Relaxed point defects in ZnBeSe2 (Pna21)

Each is one defect in a periodic cell, named by the atoms that it adds and removes. Nearby atoms may have rearranged, and its site needn't be the most stable one. Unless it was free, the lattice is the bulk crystal's, which may come from another functional.

One interstitial Li atom (Be16LiSe32Zn16, charge -1), relaxed in r2SCAN+rVV10:
65
Lattice="-6.5593 -7.6203 6.2619 6.5593 -7.6203 6.2619 -6.5593 7.6203 6.2619" pbc="T T T"
Se 0.653 -2.746 2.417
Be -0.472 -0.948 3.125
Se -3.705 -2.968 5.383
Se -0.345 -0.83 5.36
Se 2.649 -6.611 5.559
Se -0.64 -4.89 5.574
Se -3.851 1.035 5.599
Se -3.905 -6.539 5.651
Be 0.538 -6.653 6.249
Be 3.821 -4.81 6.199
Zn -2.561 -1.009 6.224
Be -6.025 1.051 6.194
Be -6.026 -6.694 6.269
Be -2.765 -4.732 6.287
Zn 0.58 -2.897 6.253
Be -2.703 2.836 6.265
Zn -5.935 4.768 6.259
Li -5.223 -1.603 6.714
Se -6.061 -6.781 8.515
Se 0.496 -6.738 8.46
Se -2.797 -4.663 8.536
Se 3.759 -4.665 8.486
Se -6.09 0.826 8.477
Se -2.802 2.962 8.487
Se 0.686 -10.351 8.713
Se -2.614 -8.698 8.699
Se 3.963 -8.678 8.721
Se 0.682 -2.74 8.689
Se -2.592 -1.07 8.701
Se -9.224 -0.968 8.817
Se -5.82 -2.737 8.861
Be -0.465 -8.529 9.334
Be -3.79 -10.489 9.356
Be 2.822 -10.465 9.436
Zn 2.737 -6.673 9.419
Zn -7.093 -4.771 9.42
Zn -0.532 -4.745 9.4
Be -0.462 -0.946 9.385
Zn -3.825 0.942 9.391
Zn -7.105 2.863 9.404
Zn -3.801 -6.694 9.467
Be -3.691 -2.87 9.48
Be -7.065 -0.964 9.453
Se -0.376 -8.278 11.49
Se -3.786 -10.661 11.555
Se -10.234 -2.994 11.626
Se -0.398 -0.869 11.626
Se -3.658 -2.992 11.695
Se -6.987 -0.839 11.677
Se -0.624 -12.631 11.77
Se -0.605 -4.806 11.835
Se -3.812 -6.644 11.897
Se -7.134 -4.877 11.853
Be -5.941 -6.658 12.527
Zn -5.933 -2.855 12.548
Zn -2.649 -0.954 12.549
Zn -9.256 -0.944 12.535
Zn -2.517 -8.8 12.616
Be -2.727 -4.809 12.559
Zn -0.991 -10.6 13.202
Se -6.086 -6.767 14.753
Se -2.802 -4.649 14.789
Be -3.744 -10.45 15.65
Zn -7.097 -4.736 15.652
Zn -3.869 -6.62 15.754

One interstitial Li atom (Be16LiSe32Zn16, atomic moments summing to 0.6 μB), relaxed in r2SCAN+rVV10:
65
Lattice="-6.5593 -7.6203 6.2619 6.5593 -7.6203 6.2619 -6.5593 7.6203 6.2619" pbc="T T T"
Se 0.671 -2.76 2.43
Be -0.464 -0.962 3.11
Se -0.308 -0.84 5.343
Se -3.749 -2.954 5.404
Se 2.63 -6.603 5.578
Se -3.891 -6.544 5.609
Se -0.63 -4.885 5.58
Se -3.871 1.019 5.601
Be 3.809 -4.829 6.235
Zn -2.509 -1.023 6.184
Be -6.042 1.036 6.242
Be -6.006 -6.697 6.264
Be 0.519 -6.668 6.273
Be -2.764 -4.719 6.268
Zn 0.604 -2.904 6.269
Be -2.728 2.833 6.273
Zn -5.939 4.76 6.263
Li -5.011 -1.368 6.877
Se -6.065 -6.784 8.5
Se 0.478 -6.776 8.502
Se -2.801 -4.659 8.516
Se 3.749 -4.678 8.492
Se -6.089 0.822 8.502
Se -2.807 2.959 8.498
Se 0.685 -10.367 8.721
Se -2.613 -8.697 8.712
Se 3.964 -8.688 8.721
Se 0.677 -2.756 8.701
Se -2.607 -1.066 8.677
Se -5.881 -2.757 8.814
Be -3.771 -10.486 9.383
Be -0.477 -8.58 9.368
Zn -3.808 -6.683 9.424
Zn 2.733 -6.694 9.414
Zn -7.124 -4.806 9.43
Zn -0.544 -4.76 9.398
Be -3.714 -2.87 9.436
Be -0.468 -0.963 9.387
Zn -3.817 0.947 9.415
Zn -7.114 2.873 9.416
Be 2.818 -10.468 9.454
Be -7.064 -0.969 9.459
Se -3.72 -10.632 11.61
Se -0.405 -8.386 11.592
Se -10.243 -2.993 11.628
Se -0.411 -0.866 11.626
Se -3.685 -2.974 11.662
Se -7.001 -0.846 11.676
Se -0.647 -12.624 11.775
Se -0.615 -4.832 11.834
Se -3.855 -6.567 11.861
Se -7.159 -4.884 11.856
Be -5.974 -6.652 12.534
Zn -9.264 -0.949 12.542
Zn -2.669 -8.622 12.566
Be -2.731 -4.767 12.556
Zn -5.95 -2.861 12.552
Zn -2.663 -0.952 12.55
Zn -0.724 -10.529 12.989
Se -6.08 -6.785 14.759
Se -2.805 -4.653 14.79
Se -2.633 -8.655 15.013
Zn -7.096 -4.752 15.634
Be -3.755 -10.481 15.651
Zn -3.841 -6.657 15.709
